Relaxed point defects in In2MgP4S12 (P2)

Each is one defect in a periodic cell, named by the atoms that it adds and removes. Nearby atoms may have rearranged, and its site needn't be the most stable one. Unless it was free, the lattice is the bulk crystal's, which may come from another functional.

One Mg vacancy (In6Mg2P12S36, charge -2), relaxed in r2SCAN+rVV10:
56
Lattice="8.0193 0 -6.5165 0 10.5495 0 10.2091 0 6.6207" pbc="T T T"
P 7.958 10.529 -5.394
S 6.03 0.035 -4.894
S 9.095 5.216 -4.916
S 8.979 1.63 -4.808
S 9.005 8.887 -4.795
S 5.107 1.624 -1.69
S 2.106 3.511 -1.664
S 2.174 6.96 -1.677
S 5.089 8.879 -1.69
S 8.059 0.033 -1.595
S 11.185 1.621 -1.638
S 8.159 3.599 -1.641
S 14.224 3.613 -1.607
S 4.994 5.214 -1.57
S 11.057 5.249 -1.558
S 8.164 7.026 -1.572
S 11.134 8.853 -1.553
S 14.125 10.511 -1.575
S 14.284 7.034 -1.523
P 2.98 5.212 -1.093
P 9.046 5.273 -1.056
P 6.131 10.527 -1.096
P 15.173 5.261 -1.01
P 12.225 10.545 -1.048
In 6.045 3.237 0.038
In 0.205 7.2 0.003
In 5.87 7.201 0.036
Mg 9.068 9.007 0.023
In 12.146 3.281 0.064
In 12.151 7.086 0.073
Mg 15.231 9.005 0.114
P 3.091 5.214 1.124
P 9.125 5.264 1.146
P 5.939 10.548 1.149
P 12.076 0 1.184
P 15.253 5.273 1.192
S 7.084 8.85 1.627
S 7.069 1.611 1.702
S 3.966 3.514 1.692
S 10.075 3.618 1.746
S 13.244 5.248 1.697
S 7.142 5.261 1.653
S 3.895 6.963 1.704
S 10.012 7.039 1.659
S 16.135 7.027 1.707
S 13.169 8.859 1.694
S 4.091 10.445 1.668
S 10.176 10.516 1.708
S 13.113 1.629 1.77
S 16.142 3.6 1.776
S 9.213 1.6 4.941
S 9.137 5.258 4.996
S 9.197 8.841 5.028
S 12.191 10.433 4.976
P 10.343 10.54 5.498
In 10.228 3.239 6.599

One Mg vacancy (In6Mg2P12S36, charge -1, atomic moments summing to 0.7 μB), relaxed in r2SCAN+rVV10:
56
Lattice="8.0193 0 -6.5165 0 10.5495 0 10.2091 0 6.6207" pbc="T T T"
P 7.982 10.541 -5.393
S 9.105 5.221 -4.895
S 6.058 10.548 -4.873
S 8.991 1.641 -4.807
S 9.072 8.915 -4.823
S 5.097 1.632 -1.687
S 2.098 3.516 -1.655
S 2.146 6.957 -1.671
S 5.023 8.906 -1.66
S 11.175 1.615 -1.638
S 8.143 3.597 -1.645
S 14.226 3.604 -1.606
S 4.984 5.222 -1.59
S 11.046 5.247 -1.565
S 8.153 7.028 -1.568
S 11.131 8.85 -1.553
S 1.997 10.47 -1.623
S 8.033 10.544 -1.616
S 14.123 10.508 -1.581
S 14.287 7.03 -1.528
P 2.974 5.219 -1.095
P 9.04 5.267 -1.053
P 6.108 10.536 -1.097
P 15.172 5.256 -1.013
P 12.221 10.542 -1.049
In 6.048 3.276 0.032
In 0.192 7.171 0.021
In 5.886 7.169 0.02
Mg 9.076 8.989 0.035
In 12.146 3.278 0.063
In 12.152 7.077 0.074
Mg 15.223 8.991 0.1
P 3.094 5.221 1.125
P 9.127 5.259 1.149
P 5.951 10.543 1.135
P 15.259 5.266 1.189
P 12.079 10.544 1.183
S 7.058 8.849 1.632
S 4.076 10.485 1.649
S 7.039 1.611 1.714
S 3.976 3.522 1.686
S 10.073 3.609 1.744
S 13.255 5.246 1.702
S 7.141 5.259 1.66
S 3.919 6.963 1.696
S 10.01 7.034 1.664
S 16.146 7.028 1.704
S 13.172 8.856 1.693
S 10.175 10.51 1.713
S 13.119 1.621 1.768
S 16.159 3.596 1.776
S 9.238 1.602 4.927
S 9.138 5.257 4.993
S 9.225 8.841 5.024
P 10.332 10.539 5.511
In 10.224 3.273 6.604

One P vacancy (In6Mg3P11S36, charge +1), loosely relaxed in r2SCAN+rVV10:
56
Lattice="8.0193 0 -6.5165 0 10.5495 0 10.2091 0 6.6207" pbc="T T T"
In 7.998 7.093 -6.473
P 7.968 0.014 -5.415
S 6.075 0.004 -4.857
S 9.02 1.653 -4.872
S 9.086 5.263 -4.86
S 9.052 8.876 -4.892
S 5.966 3.624 -4.779
S 8.351 3.587 -1.825
S 8.031 0.048 -1.567
S 5.043 1.586 -1.55
S 11.173 1.594 -1.646
S 14.264 3.571 -1.603
S 11.148 5.273 -1.581
S 2.152 6.926 -1.568
S 8.202 7.012 -1.591
S 5.093 8.803 -1.588
S 14.13 10.519 -1.589
S 2.127 3.502 -1.514
S 14.305 7.012 -1.541
S 11.153 8.828 -1.541
S 5.015 5.152 -1.417
P 9.155 5.281 -1.097
P 3.008 5.181 -0.999
P 15.162 5.242 -1.003
P 6.128 10.503 -1.042
P 12.231 10.533 -1.046
In 6.553 3.065 -0.165
In 12.197 3.227 0.041
Mg 3.017 8.984 -0.041
Mg 9.139 8.993 0.029
In 18.097 3.219 0.076
In 6.083 7.059 0.103
In 12.192 7.09 0.102
Mg 15.203 9.029 0.096
P 9.188 5.195 1.117
S 3.063 5.203 1.242
P 15.228 5.26 1.209
P 5.994 10.465 1.197
P 12.095 10.54 1.19
S 7.164 5.102 1.58
S 3.866 7.062 1.648
S 10.088 3.528 1.692
S 13.236 5.218 1.72
S 10.009 6.97 1.686
S 16.082 7.04 1.737
S 7.16 8.813 1.673
S 13.194 8.854 1.711
S 10.195 10.488 1.73
S 6.927 1.602 1.842
S 13.149 1.61 1.774
S 4.114 10.287 1.777
S 9.205 1.574 4.868
S 12.174 10.501 4.924
S 9.142 5.221 5.004
S 9.202 8.819 5
P 10.277 10.527 5.485

One P vacancy (In6Mg3P11S36, charge +3), loosely relaxed in r2SCAN+rVV10:
56
Lattice="8.0193 0 -6.5165 0 10.5495 0 10.2091 0 6.6207" pbc="T T T"
S 8.342 0.061 -5.757
S 6.008 3.693 -4.874
S 9.05 5.251 -4.904
S 9.016 8.942 -4.867
S 8.868 1.623 -4.746
S 5.044 1.567 -1.692
S 8.128 3.55 -1.601
S 4.955 5.203 -1.601
S 2.101 7.027 -1.616
S 14.115 6.986 -1.577
S 5.061 8.799 -1.618
S 8.011 10.509 -1.562
S 14.171 3.559 -1.543
S 11.046 5.244 -1.5
S 8.15 6.979 -1.548
S 13.981 0.102 -1.44
S 10.968 1.617 -1.338
S 11.069 8.885 -1.325
P 2.979 5.23 -1.071
P 6.094 10.513 -1.068
P 9.048 5.213 -1.014
P 15.073 5.254 -1.046
P 12.092 0.048 -0.833
Mg 15.047 8.857 -0.157
In 6.041 3.199 0.029
Mg 3.135 8.825 -0.006
In 6.06 7.033 0.074
Mg 8.941 8.888 0.091
In 12.134 3.326 0.159
In 12.086 7.06 0.205
P 3.038 5.217 1.139
P 9.113 5.234 1.196
P 15.241 5.329 1.154
P 5.927 10.522 1.158
P 12.293 0.052 1.434
S 16.149 7.151 1.573
S 3.931 3.545 1.715
S 7.119 5.198 1.697
S 3.916 6.989 1.666
S 9.965 7.042 1.721
S 7.011 8.843 1.73
S 4 10.466 1.673
S 6.963 1.584 1.782
S 10.1 3.629 1.829
S 13.287 5.301 1.792
S 13.313 8.888 1.847
S 13.258 1.707 1.935
S 10.278 0.004 2.134
P 10.152 0.014 4.337
S 9.031 1.617 4.779
S 9.138 8.823 4.791
S 12.225 3.586 4.935
S 9.039 5.272 4.894
S 12.018 0.132 5.139
In 10.143 3.367 6.477
In 10.232 7.056 6.536

One P vacancy (In6Mg3P11S36, charge -1), loosely relaxed in r2SCAN+rVV10:
56
Lattice="8.0193 0 -6.5165 0 10.5495 0 10.2091 0 6.6207" pbc="T T T"
In 7.977 6.921 -6.392
In 8.012 3.283 -6.29
P 8.014 10.474 -5.298
S 8.708 5.162 -4.932
S 9.052 8.758 -4.806
S 6.09 10.455 -4.809
S 9.029 1.542 -4.685
S 8.248 3.583 -1.726
S 14.128 3.641 -1.712
S 5.08 5.265 -1.703
S 11.088 5.26 -1.654
S 8.026 0.045 -1.605
S 5.045 1.638 -1.645
S 11.182 1.626 -1.649
S 8.227 7.052 -1.626
S 14.264 7.061 -1.572
S 5.061 8.886 -1.604
S 11.134 8.883 -1.584
S 2.005 10.412 -1.588
S 14.143 10.538 -1.573
S 2.264 3.45 -1.436
S 2.257 6.855 -1.365
P 6.119 0.031 -1.076
P 12.236 0.013 -1.054
P 9.116 5.272 -1.127
P 15.109 5.258 -1.067
P 3.181 5.095 -0.867
In 6.203 3.361 -0.145
In 12.185 3.264 0.049
In 6.151 7.136 -0.022
In 12.158 7.098 0.01
Mg 9.134 9.051 0.016
Mg 3.042 8.848 0.085
Mg 15.204 8.986 0.097
P 9.198 5.243 1.086
P 15.116 5.216 1.149
P 5.991 0.022 1.152
P 12.078 0.004 1.178
S 3.782 4.873 1.191
S 7.218 5.236 1.597
S 13.108 5.242 1.632
S 4.223 6.819 1.636
S 10.032 7.032 1.624
S 7.178 8.943 1.643
S 6.869 1.748 1.749
S 15.855 3.472 1.707
S 10.092 3.575 1.684
S 15.912 7.004 1.717
S 13.154 8.859 1.676
S 4.114 10.366 1.741
S 10.178 10.536 1.723
S 13.147 1.605 1.759
S 9.047 5.209 4.918
S 9.326 1.621 5.056
S 9.247 8.797 5.094
P 10.327 10.5 5.614

One P vacancy (In6Mg3P11S36, charge -3), loosely relaxed in r2SCAN+rVV10:
56
Lattice="8.0193 0 -6.5165 0 10.5495 0 10.2091 0 6.6207" pbc="T T T"
P 7.955 10.527 -5.332
S 9.175 5.247 -5.131
S 9.017 8.849 -4.828
S 6.028 10.499 -4.848
S 8.965 1.592 -4.696
S 5.127 1.59 -1.793
S 5.085 8.845 -1.66
S 1.957 0.008 -1.586
S 11.178 1.624 -1.631
S 8.163 3.588 -1.598
S 14.161 3.626 -1.639
S 11.063 5.238 -1.571
S 8.069 10.5 -1.639
S 14.122 10.519 -1.578
S 8.211 7.018 -1.536
S 14.245 7.048 -1.538
S 11.138 8.859 -1.55
S 2.185 3.767 -1.372
S 4.923 5.246 -1.365
S 2.201 6.938 -1.365
P 6.141 10.528 -1.158
P 12.22 0.002 -1.047
P 9.066 5.24 -1.029
P 15.142 5.262 -1.044
In 0.229 3.282 0.02
In 5.842 3.285 0.006
P 3.042 5.258 0.015
In 0.105 7.036 -0.041
Mg 3.039 8.884 0.014
Mg 9.087 8.976 0.04
In 12.15 3.309 0.065
In 5.973 7.033 0.07
In 12.154 7.05 0.071
Mg 15.216 8.975 0.095
P 6.013 0.017 1.071
P 12.084 0.004 1.182
P 15.238 5.24 1.166
P 9.161 5.263 1.181
S 3.884 3.761 1.4
S 3.876 6.937 1.395
S 4.118 0.011 1.61
S 7.071 1.642 1.616
S 7.091 8.874 1.62
S 16.139 3.587 1.735
S 13.241 5.237 1.707
S 7.218 5.252 1.749
S 16.093 7.019 1.668
S 10.058 7.051 1.671
S 13.169 8.863 1.689
S 10.182 10.522 1.71
S 13.125 1.628 1.761
S 10.143 3.629 1.777
S 9.066 5.247 4.906
S 9.211 1.638 5.03
S 9.193 8.873 5.03
P 10.272 0.016 5.577

One P vacancy (In6Mg3P11S36, charge -5), loosely relaxed in r2SCAN+rVV10:
56
Lattice="8.0193 0 -6.5165 0 10.5495 0 10.2091 0 6.6207" pbc="T T T"
P 7.935 10.501 -5.308
S 9.028 5.194 -5.069
S 9.005 8.836 -4.819
S 6 10.464 -4.837
S 8.912 1.579 -4.651
S 5.18 1.577 -1.844
S 14.14 3.638 -1.651
S 5.094 8.837 -1.662
S 8.096 10.471 -1.652
S 11.182 1.623 -1.634
S 8.254 3.554 -1.567
S 11.08 5.265 -1.552
S 2.159 7.209 -1.632
S 11.126 8.868 -1.554
S 14.118 10.5 -1.586
S 1.942 0.137 -1.502
S 2.161 3.666 -1.475
S 8.199 7.004 -1.507
S 14.242 7.053 -1.546
S 5.082 5.18 -1.422
P 6.162 10.506 -1.181
P 15.146 5.265 -1.053
P 12.217 10.548 -1.053
P 9.069 5.243 -1.023
In 0.291 6.985 -0.147
In 0.284 3.26 0.014
In 5.739 3.259 0.027
P 3.015 5.067 0.038
Mg 3.042 8.838 0.025
Mg 9.07 8.943 0.042
In 12.145 3.333 0.062
In 12.155 7.066 0.065
Mg 15.237 8.935 0.089
In 5.786 6.975 0.159
P 6.034 0.04 1.041
P 12.094 0.005 1.171
P 15.238 5.243 1.158
P 9.161 5.275 1.188
S 4.135 0.138 1.529
S 7.121 1.666 1.548
S 3.863 3.645 1.525
S 16.112 7.001 1.639
S 7.102 8.906 1.607
S 13.138 1.628 1.741
S 16.06 3.553 1.707
S 13.23 5.261 1.687
S 10.071 7.062 1.675
S 3.942 7.205 1.676
S 13.178 8.873 1.685
S 10.193 10.521 1.703
S 10.168 3.648 1.791
S 7.243 5.257 1.784
S 9.05 5.236 4.875
S 9.19 8.891 5.042
S 9.148 1.643 5.098
P 10.255 0.034 5.607

One P vacancy (In6Mg3P11S36, charge +2, atomic moments summing to 0.6 μB), loosely relaxed in r2SCAN+rVV10:
56
Lattice="8.0193 0 -6.5165 0 10.5495 0 10.2091 0 6.6207" pbc="T T T"
S 7.846 10.491 -5.396
S 6.006 3.692 -4.871
S 9.047 5.192 -4.915
S 8.977 8.867 -4.888
S 8.792 1.562 -4.79
S 5.076 1.589 -1.685
S 8.131 3.577 -1.589
S 14.182 3.555 -1.56
S 4.972 5.219 -1.582
S 2.107 7.007 -1.633
S 14.148 6.978 -1.592
S 5.035 8.831 -1.578
S 13.999 0.092 -1.479
S 11.044 5.266 -1.497
S 8.158 7.014 -1.513
S 8.017 10.498 -1.533
S 10.993 1.62 -1.401
S 11.068 8.886 -1.354
P 2.985 5.228 -1.075
P 15.099 5.24 -1.051
P 9.045 5.242 -1.001
P 6.1 10.528 -1.041
P 12.108 0.046 -0.873
Mg 15.09 8.866 -0.187
In 6.045 3.223 0.045
Mg 3.017 8.978 -0.018
In 12.126 3.324 0.129
In 6.031 7.073 0.094
In 12.11 7.089 0.196
Mg 8.982 8.933 0.157
P 3.034 5.228 1.135
P 15.238 5.316 1.148
P 5.929 0 1.185
P 9.12 5.25 1.206
P 12.253 0.054 1.388
S 3.867 7.027 1.643
S 16.132 7.135 1.573
S 3.965 3.579 1.725
S 7.126 5.221 1.708
S 9.986 7.045 1.736
S 7.008 8.861 1.748
S 4.012 10.515 1.696
S 6.99 1.607 1.784
S 10.094 3.63 1.821
S 13.273 5.296 1.761
S 13.33 8.909 1.788
S 13.238 1.712 1.874
S 10.27 10.532 2.077
P 10.278 10.531 4.417
S 9.089 1.571 4.788
S 9.199 8.799 4.808
S 12.162 0.089 4.925
S 12.276 3.557 4.934
S 9.066 5.239 4.909
In 10.179 3.266 6.466
In 10.248 7.035 6.557

One P vacancy (In6Mg3P11S36, charge -2, atomic moments summing to 0.6 μB), loosely relaxed in r2SCAN+rVV10:
56
Lattice="8.0193 0 -6.5165 0 10.5495 0 10.2091 0 6.6207" pbc="T T T"
In 8.138 3.311 -6.404
P 7.954 10.532 -5.326
S 9.172 5.272 -5.12
S 9.027 8.85 -4.834
S 6.029 10.49 -4.849
S 8.949 1.598 -4.673
S 5.141 1.59 -1.819
S 5.072 8.844 -1.654
S 1.974 0.008 -1.583
S 11.171 1.623 -1.636
S 8.198 3.593 -1.645
S 14.178 3.615 -1.631
S 11.083 5.244 -1.566
S 8.228 7.029 -1.554
S 11.137 8.863 -1.559
S 8.066 10.485 -1.643
S 14.12 10.527 -1.59
S 14.259 7.039 -1.541
S 4.923 5.272 -1.362
S 2.185 6.863 -1.367
S 2.301 3.627 -1.193
P 6.142 10.528 -1.163
P 12.22 0.005 -1.05
P 9.083 5.252 -1.045
P 15.144 5.255 -1.032
In 5.954 3.306 -0.09
P 3.036 5.317 0.015
In 0.064 7.059 -0.009
In 6.016 7.061 0.043
Mg 3.038 8.887 0.013
In 12.149 3.291 0.065
In 12.153 7.078 0.071
Mg 9.099 8.987 0.05
Mg 15.203 8.988 0.084
P 5.999 0.033 1.065
P 12.084 0.006 1.182
S 3.775 3.629 1.219
P 9.159 5.257 1.168
P 15.221 5.253 1.181
S 3.891 6.862 1.393
S 4.102 0.011 1.607
S 7.039 1.673 1.612
S 7.081 8.894 1.623
S 13.222 5.245 1.704
S 7.201 5.255 1.714
S 10.043 7.043 1.674
S 16.077 7.03 1.688
S 13.171 8.867 1.696
S 10.184 10.526 1.721
S 13.13 1.627 1.766
S 10.127 3.62 1.77
S 16.107 3.595 1.782
S 9.082 5.253 4.937
S 9.247 1.671 5.035
S 9.205 8.89 5.032
P 10.287 0.032 5.582

One P vacancy (In6Mg3P11S36, charge -4, atomic moments summing to 0.6 μB), loosely relaxed in r2SCAN+rVV10:
56
Lattice="8.0193 0 -6.5165 0 10.5495 0 10.2091 0 6.6207" pbc="T T T"
P 7.952 10.517 -5.323
S 9.102 5.23 -5.078
S 6.02 10.487 -4.851
S 9.015 8.848 -4.817
S 8.945 1.582 -4.668
S 5.147 1.575 -1.822
S 5.088 8.84 -1.672
S 11.174 1.621 -1.642
S 8.201 3.574 -1.582
S 14.152 3.634 -1.633
S 11.077 5.255 -1.551
S 11.126 8.869 -1.565
S 8.078 10.486 -1.639
S 14.115 10.514 -1.58
S 1.952 0.056 -1.549
S 2.185 7.048 -1.491
S 8.205 7.013 -1.512
S 14.238 7.05 -1.535
S 2.188 3.701 -1.442
S 4.995 5.217 -1.404
P 6.146 10.512 -1.167
P 12.213 0.002 -1.051
P 9.068 5.24 -1.027
P 15.151 5.267 -1.049
In 0.191 7.019 -0.085
In 0.28 3.276 0.025
In 5.768 3.266 0.013
P 3.033 5.159 0.025
Mg 3.041 8.85 0.013
Mg 9.081 8.96 0.043
In 12.147 3.31 0.061
In 5.89 7.011 0.112
In 12.155 7.078 0.069
Mg 15.225 8.96 0.09
P 6.023 0.028 1.06
P 12.093 0.007 1.176
P 15.235 5.244 1.162
P 9.154 5.269 1.184
S 3.869 3.698 1.492
S 3.897 7.047 1.52
S 4.124 0.058 1.573
S 7.094 1.656 1.584
S 16.099 7.016 1.647
S 7.101 8.891 1.617
S 16.104 3.577 1.719
S 13.229 5.254 1.689
S 10.068 7.054 1.666
S 13.181 8.877 1.698
S 10.191 10.523 1.705
S 13.133 1.628 1.759
S 10.154 3.637 1.769
S 7.228 5.255 1.765
S 9.061 5.249 4.889
S 9.187 8.887 5.034
S 9.185 1.65 5.062
P 10.263 0.029 5.587

One S vacancy (In6Mg3P12S35, charge +2), relaxed in r2SCAN+rVV10:
56
Lattice="8.0193 0 -6.5165 0 10.5495 0 10.2091 0 6.6207" pbc="T T T"
In 7.954 7.066 -6.453
P 7.998 0.015 -5.396
S 9.136 5.259 -4.852
S 9.122 8.878 -4.909
S 9.07 1.631 -4.84
S 5.959 3.587 -4.808
S 6.115 10.505 -4.789
S 11.135 1.591 -1.655
S 4.951 5.273 -1.678
S 2.091 3.525 -1.649
S 8.116 3.598 -1.627
S 14.223 3.57 -1.606
S 11.044 5.23 -1.588
S 8.175 7.037 -1.561
S 11.173 8.817 -1.608
S 14.108 10.542 -1.599
S 8.024 0.106 -1.474
S 4.937 1.631 -1.514
S 14.294 7.009 -1.545
S 5.064 8.877 -1.536
P 6.063 0.052 -1.108
P 2.954 5.227 -1.126
P 12.207 10.536 -1.062
P 9.073 5.25 -1.035
P 15.15 5.227 -1.009
Mg 2.847 8.819 -0.218
In 12.152 3.234 0.05
In 6.048 3.43 -0.027
In 6.089 7.012 0.004
Mg 9.244 8.882 0.002
In 18.186 3.243 0.099
In 12.21 7.055 0.068
Mg 15.192 9.057 0.106
P 6.614 0.058 1.022
P 3.075 5.305 1.082
P 9.174 5.243 1.172
P 15.225 5.226 1.2
P 12.072 10.53 1.169
S 3.974 7.116 1.535
S 4.069 3.697 1.718
S 13.225 5.202 1.705
S 7.168 5.27 1.697
S 10.047 7.017 1.681
S 16.065 7.023 1.737
S 13.173 8.852 1.691
S 10.159 10.461 1.701
S 13.102 1.604 1.766
S 10.061 3.57 1.753
S 7.107 8.87 1.808
S 6.922 1.736 1.925
S 12.151 0.001 4.929
S 9.176 1.598 4.93
S 12.222 6.944 4.913
S 9.128 5.224 4.999
S 9.186 8.835 5.023
P 10.251 10.546 5.503

One S vacancy (In6Mg3P12S35, charge -2), loosely relaxed in r2SCAN+rVV10:
56
Lattice="8.0193 0 -6.5165 0 10.5495 0 10.2091 0 6.6207" pbc="T T T"
P 8.001 0.044 -5.4
S 8.95 5.358 -4.973
S 9.09 8.918 -4.89
S 6.093 10.542 -4.877
S 9.009 1.683 -4.793
S 5.182 1.561 -1.73
S 11.16 1.62 -1.671
S 4.897 5.279 -1.664
S 8.077 10.409 -1.671
S 2.054 3.619 -1.604
S 8.13 3.578 -1.621
S 14.191 3.621 -1.639
S 11.1 5.232 -1.557
S 2.081 7.042 -1.562
S 8.242 6.995 -1.571
S 14.273 7.057 -1.565
S 5.084 8.791 -1.594
S 11.145 8.866 -1.592
S 14.12 10.54 -1.632
P 12.221 0.009 -1.083
P 9.059 5.177 -1.075
P 15.137 5.272 -1.057
P 6.169 10.512 -1.121
P 2.989 5.284 -0.968
In 0.019 3.348 0.013
In 12.092 3.288 0.045
In 6.062 6.933 -0.014
In 12.166 7.095 0.028
Mg 3.11 8.991 0.017
Mg 9.105 8.954 0.058
Mg 15.204 9.054 0.053
In 5.288 3.034 0.673
P 12.111 0.016 1.148
P 9.17 5.272 1.14
P 6.144 10.486 1.115
P 15.214 5.281 1.153
P 3.038 5.151 1.273
S 4.208 0.028 1.637
S 3.954 7.004 1.618
S 10.117 7.048 1.624
S 7.094 8.719 1.625
S 7.258 1.457 1.722
S 13.164 1.642 1.709
S 16.125 3.622 1.746
S 7.246 5.281 1.737
S 13.233 5.256 1.679
S 16.051 7.074 1.667
S 13.213 8.89 1.66
S 10.217 10.537 1.696
S 10.143 3.638 1.768
S 9.241 1.661 4.937
S 9.091 5.272 4.934
S 12.206 0.01 4.968
S 9.206 8.912 4.989
P 10.31 0.051 5.511
In 10.218 7.144 6.61

One S vacancy (In6Mg3P12S35, charge +1, atomic moments summing to 0.6 μB), relaxed in r2SCAN+rVV10:
56
Lattice="8.0193 0 -6.5165 0 10.5495 0 10.2091 0 6.6207" pbc="T T T"
In 7.988 7.087 -6.466
P 8.001 0.026 -5.413
S 9.121 5.265 -4.863
S 9.138 8.899 -4.92
S 9.061 1.644 -4.844
S 5.971 3.611 -4.813
S 6.11 10.514 -4.842
S 11.15 1.607 -1.66
S 8.02 0.014 -1.601
S 5.017 1.61 -1.574
S 2.097 3.546 -1.648
S 8.148 3.571 -1.625
S 14.235 3.584 -1.598
S 11.06 5.23 -1.572
S 4.981 5.252 -1.626
S 8.193 7.01 -1.575
S 11.128 8.84 -1.571
S 14.094 10.51 -1.625
S 14.286 7.022 -1.539
S 5.076 8.849 -1.55
P 6.127 0.016 -1.059
P 2.987 5.23 -1.1
P 12.199 10.544 -1.061
P 9.073 5.236 -1.039
P 15.153 5.245 -1.008
Mg 2.92 8.844 -0.197
In 6.066 3.323 0.009
Mg 9.137 8.982 0.027
In 12.152 3.253 0.05
In 18.204 3.265 0.09
In 6.114 7.047 0.052
In 12.172 7.076 0.071
Mg 15.197 9.038 0.081
P 3.079 5.301 1.108
P 12.079 0 1.171
P 9.17 5.239 1.167
P 15.237 5.252 1.199
P 6.071 10.515 1.19
S 3.959 7.105 1.581
S 13.139 1.616 1.747
S 7.172 5.219 1.694
S 13.242 5.229 1.711
S 10.028 7.025 1.676
S 16.082 7.048 1.725
S 7.134 8.83 1.713
S 13.174 8.865 1.686
S 10.173 10.507 1.722
S 6.937 1.649 1.847
S 10.086 3.582 1.759
S 4.054 3.691 1.751
S 12.183 0.011 4.937
S 9.203 1.613 4.913
S 12.26 6.956 4.937
S 9.129 5.245 4.994
S 9.211 8.849 5.004
P 10.277 0.011 5.492

One S vacancy (In6Mg3P12S35, charge -1, atomic moments summing to 0.6 μB), loosely relaxed in r2SCAN+rVV10:
56
Lattice="8.0193 0 -6.5165 0 10.5495 0 10.2091 0 6.6207" pbc="T T T"
In 8.041 7.073 -6.486
P 7.972 0.008 -5.382
S 9.078 5.246 -4.933
S 9.056 8.87 -4.871
S 6.068 10.513 -4.851
S 8.991 1.645 -4.794
S 5.101 1.566 -1.749
S 2.069 3.6 -1.664
S 4.924 5.313 -1.697
S 11.155 1.627 -1.63
S 8.141 3.597 -1.619
S 14.181 3.616 -1.63
S 11.061 5.238 -1.567
S 2.093 7.023 -1.568
S 8.208 7.025 -1.567
S 5.057 8.822 -1.601
S 11.128 8.867 -1.561
S 8.043 10.482 -1.645
S 14.111 10.532 -1.603
S 14.269 7.045 -1.546
P 12.213 0.009 -1.056
P 6.135 10.525 -1.113
P 9.062 5.246 -1.042
P 2.992 5.256 -1.016
P 15.133 5.26 -1.034
In 0.034 3.301 -0.002
In 6.038 7.03 0.023
Mg 3.056 8.978 0.029
In 6.001 3.24 0.057
In 12.128 3.281 0.07
In 12.162 7.096 0.055
Mg 9.1 9.003 0.059
Mg 15.199 9.027 0.075
P 6.033 10.543 1.125
P 12.094 0.009 1.177
P 3.137 5.107 1.19
P 9.173 5.282 1.169
P 15.224 5.253 1.175
S 3.949 6.991 1.613
S 7.076 8.821 1.633
S 4.124 0.021 1.652
S 7.123 1.561 1.731
S 13.144 1.633 1.75
S 13.233 5.248 1.696
S 7.21 5.288 1.717
S 16.083 7.033 1.696
S 10.078 7.056 1.661
S 13.193 8.874 1.683
S 10.197 10.532 1.726
S 10.104 3.625 1.768
S 16.14 3.595 1.755
S 9.219 1.625 4.952
S 9.092 5.247 4.956
S 9.199 8.858 5.02
S 12.178 10.534 4.983
P 10.281 0.009 5.525

One interstitial Mg atom (In6Mg4P12S36, charge +2), loosely relaxed in r2SCAN+rVV10:
58
Lattice="8.0193 0 -6.5165 0 10.5495 0 10.2091 0 6.6207" pbc="T T T"
In 7.978 7.184 -6.461
P 7.988 0.066 -5.426
S 6.086 0.021 -4.883
S 9.095 8.943 -4.922
S 9.001 1.699 -4.798
S 5.922 3.701 -4.753
S 9.006 5.398 -4.81
S 5.189 1.452 -2.026
S 14.072 0.128 -1.656
S 8.194 3.647 -1.665
S 11.118 1.729 -1.604
S 14.33 3.635 -1.59
S 2.113 6.939 -1.638
S 14.297 7.091 -1.551
S 5.148 8.69 -1.601
S 11.142 8.916 -1.578
S 8.123 10.461 -1.612
S 11.128 5.349 -1.521
S 8.188 7.014 -1.543
S 2.201 3.473 -1.385
S 5.009 5.038 -1.379
P 6.154 10.434 -1.197
P 12.193 0.063 -1.069
P 9.116 5.268 -1.031
P 15.187 5.333 -0.991
P 3.035 5.273 -0.949
Mg 3.025 8.981 -0.11
Mg 9.012 1.854 -0.02
In 12.307 3.422 0.034
Mg 15.184 9.13 0.018
In 4.415 2.535 0.06
In 6.118 6.917 0.138
In 12.194 7.163 0.081
Mg 9.121 8.848 0.083
In 18.088 3.307 0.178
P 6.055 0.058 1.023
P 12.082 0.107 1.148
P 9.146 5.311 1.176
P 15.237 5.361 1.224
P 2.979 5.434 1.267
S 4.074 0.214 1.445
S 6.87 1.859 1.423
S 10.111 0.067 1.63
S 10.122 3.603 1.689
S 13.244 5.332 1.73
S 10.103 7.043 1.719
S 3.942 7.185 1.678
S 16.052 7.158 1.734
S 7.031 8.956 1.709
S 13.138 8.979 1.698
S 13.106 1.717 1.761
S 7.235 5.275 1.804
S 3.909 3.858 2.102
S 12.19 0.029 4.892
S 9.223 1.681 4.908
S 9.172 5.312 5.04
S 9.22 8.914 4.975
P 10.292 0.069 5.479

One interstitial In atom (In7Mg3P12S36, charge +1), loosely relaxed in r2SCAN+rVV10:
58
Lattice="8.0193 0 -6.5165 0 10.5495 0 10.2091 0 6.6207" pbc="T T T"
In 7.999 3.326 -6.464
In 8.01 7.194 -6.459
P 7.989 0.082 -5.374
S 9.071 8.938 -4.856
S 6.09 0.071 -4.807
S 9.054 1.691 -4.792
S 6.01 3.698 -4.763
S 9.087 5.346 -4.811
S 4.87 1.423 -1.655
S 11.155 1.785 -1.667
S 8.172 6.914 -1.665
S 14.099 0.164 -1.594
S 2.023 3.626 -1.623
S 14.456 3.666 -1.578
S 4.886 5.218 -1.609
S 2.081 7.087 -1.585
S 5.078 8.733 -1.58
S 11.166 8.952 -1.61
S 7.996 10.412 -1.61
S 14.458 7.166 -1.518
S 7.608 3.416 -1.41
P 9.19 5.08 -1.392
S 11.441 5.534 -1.442
P 12.198 0.083 -1.097
P 2.924 5.305 -1.058
P 6.015 10.463 -1.057
P 15.277 5.387 -0.972
In 8.992 1.766 -0.089
In 12.37 3.568 -0.051
In 6.143 6.924 0.007
Mg 9.122 8.707 -0.029
Mg 3.034 9.019 0.016
In 5.64 3.189 0.09
In 12.292 7.198 0.136
Mg 15.235 9.159 0.105
P 9.146 5.223 0.864
P 12.1 0.141 1.119
P 3.033 5.344 1.158
P 15.311 5.359 1.249
P 6.019 10.432 1.175
S 10.131 3.565 1.56
S 7.239 5.2 1.628
S 10.041 6.925 1.6
S 4.004 7.062 1.639
S 10.122 10.526 1.591
S 7.02 1.579 1.74
S 13.062 1.777 1.73
S 7.128 8.781 1.664
S 13.151 9.024 1.725
S 4.137 10.514 1.742
S 3.878 3.639 1.822
S 13.337 5.338 1.793
S 16.125 7.158 1.774
S 12.174 0.028 4.968
S 9.219 1.685 4.953
S 9.241 5.333 5.046
S 9.184 8.949 5.02
P 10.282 0.073 5.531
